Relaxed structures from a DFT study of the gas-phase ligand exchange Ru(EtCp)(dmpd) + AlH3 → RuH(dmpd) + AlH2(EtCp); dmpd: 2,4-dimethylpentadienyl

They can include metastable forms and fragments. Learned potentials proposed many of the starting structures.

A free molecule (14 C, 20 H and 1 Ru atoms, singlet), relaxed in ωB97X-D3(BJ):
35
pbc="F F F"
Ru 0.327 -0.078 0.087
C 0.115 -1.997 1.024
H 0.575 -2.865 0.537
H -0.897 -2.194 1.378
C 1.025 -1.183 1.774
C 2.463 -1.608 1.972
H 2.567 -2.175 2.912
H 3.146 -0.745 2.013
H 2.784 -2.267 1.151
C 0.651 0.13 2.211
H 1.44 0.728 2.678
C -0.529 0.839 1.811
C -1.564 0.185 1.066
H -2.293 0.864 0.608
H -2.01 -0.748 1.412
C -0.566 2.334 2.043
H -1.068 2.558 2.999
H -1.138 2.83 1.245
H 0.443 2.772 2.071
C -2.451 -0.713 -2.416
H -2.003 -1.499 -3.044
H -3.485 -0.562 -2.765
H -2.478 -1.084 -1.38
C -1.653 0.586 -2.493
H -2.171 1.379 -1.929
H -1.608 0.936 -3.541
C -0.246 0.475 -1.971
C 0.514 1.54 -1.376
H 0.153 2.556 -1.219
C 1.819 1.046 -1.058
H 2.634 1.621 -0.619
C 1.868 -0.331 -1.439
H 2.724 -0.998 -1.343
C 0.595 -0.676 -2.007
H 0.315 -1.656 -2.391

A free molecule (7 C, 12 H and 1 Ru atoms, singlet), relaxed in ωB97X-D3(BJ):
20
pbc="F F F"
Ru -0.53 -1.259 0.057
C 1.444 -1.076 0.56
H 1.822 -1.742 1.347
H 2.118 -1.025 -0.3
C 0.753 0.097 1.056
C 0.726 0.373 2.543
H 0.664 -0.57 3.109
H -0.123 1.01 2.834
H 1.659 0.873 2.852
C -0.049 0.912 0.207
H -0.607 1.723 0.686
C -0.481 0.517 -1.092
C 0.102 -0.617 -1.779
H 1.181 -0.704 -1.932
H -0.472 -0.959 -2.651
C -1.699 1.198 -1.676
H -2.279 1.741 -0.915
H -1.394 1.914 -2.457
H -2.36 0.459 -2.157
H -0.476 -2.863 -0.29

The reactants' complex (1 Al, 14 C, 23 H and 1 Ru atoms, singlet), relaxed in ωB97X-D3(BJ):
39
pbc="F F F"
Ru 0.326 -0.326 0.248
C 0.541 -1.829 1.809
H 0.938 -2.815 1.547
H -0.316 -1.884 2.481
C 1.516 -0.798 1.97
C 2.99 -1.122 1.906
H 3.347 -1.431 2.902
H 3.593 -0.263 1.575
H 3.165 -1.963 1.218
C 1.13 0.578 2.055
H 1.952 1.3 2.065
C -0.162 1.119 1.76
C -1.299 0.274 1.561
H -2.175 0.767 1.127
H -1.562 -0.485 2.298
C -0.264 2.606 1.513
H -0.591 3.111 2.437
H -1.017 2.816 0.741
H 0.695 3.045 1.202
C -1.84 1.389 -3.479
H -1.007 1.926 -3.962
H -2.765 1.958 -3.661
H -1.942 0.411 -3.975
C -1.593 1.214 -1.977
H -2.435 0.677 -1.515
H -1.523 2.201 -1.49
C -0.335 0.441 -1.702
C 0.96 0.973 -1.423
H 1.193 2.031 -1.301
C 1.885 -0.111 -1.3
H 2.946 -0.023 -1.066
C 1.169 -1.325 -1.501
H 1.574 -2.335 -1.462
C -0.202 -0.991 -1.758
H -0.986 -1.689 -2.04
Al -1.731 -2.143 0.334
H -1.046 -3.419 -0.378
H -2.276 -2.474 1.81
H -2.853 -1.413 -0.569

An intermediate (1 Al, 14 C, 23 H and 1 Ru atoms, singlet), relaxed in ωB97X-D3(BJ):
39
pbc="F F F"
Ru -0.037 1.002 0.666
C -0.502 2.943 -0.239
H -1.066 3.51 0.498
H 0.274 3.53 -0.742
C -1.079 1.916 -1.031
C -0.696 1.829 -2.493
H -1.3 2.557 -3.06
H 0.361 2.093 -2.644
H -0.879 0.833 -2.923
C -1.906 0.864 -0.507
H -2.221 0.089 -1.212
C -2.141 0.619 0.879
C -1.691 1.544 1.878
H -1.929 2.606 1.805
H -1.734 1.168 2.905
C -2.761 -0.699 1.278
H -2.601 -1.481 0.523
H -2.343 -1.045 2.234
H -3.847 -0.563 1.417
C -0.334 -3.019 -0.643
H -0.782 -3.955 -1.011
H -0.415 -3.003 0.456
H -0.934 -2.178 -1.025
C 1.127 -2.888 -1.084
H 1.708 -3.75 -0.719
H 1.176 -2.928 -2.188
C 1.778 -1.619 -0.605
C 1.368 -0.284 -1.014
H 0.715 -0.089 -1.86
C 2.169 0.657 -0.359
H 2.312 1.7 -0.641
C 3.053 -0.076 0.582
H 4.055 0.3 0.816
C 2.8 -1.494 0.301
H 3.303 -2.324 0.806
Al 1.73 0.231 2.072
H 2.125 0.045 3.594
H 0.195 -0.462 1.539
H 0.948 1.822 1.75
